Relaxed structures: YCo4Sn6

Films of YCo4Sn6 were cut with (001) or (100) faces. Each has the bulk's composition, and bare surfaces. Indices refer to the conventional cell of the ordered crystal (I-42m). The in-plane lattice was held at the bulk's, and all atoms relaxed.

The (001) surface of YCo4Sn6 (I-42m), 13.9 Å film, relaxed in PBEsol:
33
Lattice="6.6044 0 0 0 6.6044 0 0 0 26.1523" pbc="T T F"
Sn 5.504 1.1 6.31
Sn 1.1 5.504 6.31
Co 0.987 0.987 7.868
Co 5.617 5.617 7.868
Sn 3.302 0 8.146
Sn 0 3.302 8.146
Y 3.302 3.302 8.231
Co 5.419 1.186 9.108
Co 1.186 5.419 9.108
Sn 1.166 1.166 10.345
Sn 5.438 5.438 10.345
Sn 4.433 2.171 11.102
Sn 2.171 4.433 11.102
Co 2.178 2.178 12.412
Co 4.427 4.427 12.412
Y 0 0 13.076
Sn 3.302 0 13.076
Sn 0 3.302 13.076
Co 4.427 2.178 13.74
Co 2.178 4.427 13.74
Sn 2.171 2.171 15.05
Sn 4.433 4.433 15.05
Sn 5.438 1.166 15.807
Sn 1.166 5.438 15.807
Co 1.186 1.186 17.044
Co 5.419 5.419 17.044
Y 3.302 3.302 17.921
Sn 3.302 0 18.007
Sn 0 3.302 18.007
Co 5.617 0.987 18.285
Co 0.987 5.617 18.285
Sn 1.1 1.1 19.842
Sn 5.504 5.504 19.842

The (100) surface of YCo4Sn6 (I-42m), 9.9 Å film, spin-polarized, relaxed in PBEsol:
33
Lattice="6.6044 0 0 0 9.2942 0 0 0 21.9031" pbc="T T F"
Sn 2.276 2 6.457
Sn 4.329 7.294 6.457
Co 4.317 0.556 6.736
Co 2.287 8.738 6.736
Sn 0 0 7.477
Sn 0 4.647 7.475
Y 3.302 4.647 7.781
Co 2.167 0.678 8.821
Sn 4.517 1.943 8.808
Sn 2.088 7.351 8.808
Co 4.437 8.616 8.821
Sn 1.127 2.732 9.73
Sn 5.477 6.562 9.73
Co 5.468 4.001 9.802
Co 1.137 5.293 9.802
Y 0 0 10.952
Sn 3.302 0 10.952
Sn 3.302 4.647 10.952
Co 1.137 4.001 12.101
Co 5.468 5.293 12.101
Sn 5.477 2.732 12.173
Sn 1.127 6.562 12.173
Co 4.437 0.678 13.082
Sn 2.088 1.943 13.095
Sn 4.517 7.351 13.095
Co 2.167 8.616 13.082
Y 3.302 4.647 14.122
Sn 0 0 14.426
Sn 0 4.647 14.428
Co 2.287 0.556 15.168
Co 4.317 8.738 15.168
Sn 4.329 2 15.446
Sn 2.276 7.294 15.446
